Relaxed point defects in Ca3HfZn10 (Immm)

Each is one defect in a periodic cell, named by the atoms that it adds and removes. Nearby atoms may have rearranged, and its site needn't be the most stable one. Unless it was free, the lattice is the bulk crystal's, which may come from another functional.

One Hf vacancy (Ca12Hf3Zn40), relaxed in r2SCAN:
55
Lattice="-6.4842 4.7426 6.4409 -6.4842 4.7426 -6.4409 -17.2912 0 0" pbc="T T T"
Zn -8.653 3.508 -4.35
Zn -17.284 5.977 -4.35
Zn -17.279 3.354 -4.329
Zn -12.962 3.352 -4.326
Zn -12.975 6.134 -4.326
Zn -8.657 6.132 -4.329
Zn -21.626 3.408 -4.186
Zn -21.602 6.077 -4.186
Ca -15.079 4.719 -2.624
Ca -10.858 4.767 -2.624
Ca -19.436 4.735 -2.529
Ca -6.501 4.75 -2.529
Zn -17.271 2.614 -1.767
Zn -12.939 2.573 -1.759
Zn -8.699 2.634 -1.825
Zn -25.957 6.871 -1.767
Zn -17.238 6.851 -1.825
Zn -12.998 6.912 -1.759
Zn -4.327 2.65 -1.425
Zn -21.61 6.836 -1.425
Ca -17.245 0.015 0
Ca -8.622 0.093 0
Zn -15.079 2.762 0
Zn -10.868 2.807 0
Zn -19.353 2.898 0
Zn -6.584 2.919 0
Hf -17.13 4.746 0
Hf -12.968 4.743 0
Hf -8.807 4.74 0
Zn -23.875 6.587 0
Zn -19.353 6.566 0
Zn -15.069 6.679 0
Zn -10.858 6.724 0
Ca -17.314 9.392 0
Ca -25.983 9.47 0
Zn -4.327 2.65 1.425
Zn -21.61 6.836 1.425
Zn -17.271 2.614 1.767
Zn -12.939 2.573 1.759
Zn -8.699 2.634 1.825
Zn -25.957 6.871 1.767
Zn -17.238 6.851 1.825
Zn -12.998 6.912 1.759
Ca -19.436 4.735 2.529
Ca -6.501 4.75 2.529
Ca -15.079 4.719 2.624
Ca -10.858 4.767 2.624
Zn -21.626 3.408 4.186
Zn -21.602 6.077 4.186
Zn -17.279 3.354 4.329
Zn -12.962 3.352 4.326
Zn -12.975 6.134 4.326
Zn -8.657 6.132 4.329
Zn -8.653 3.508 4.35
Zn -17.284 5.977 4.35
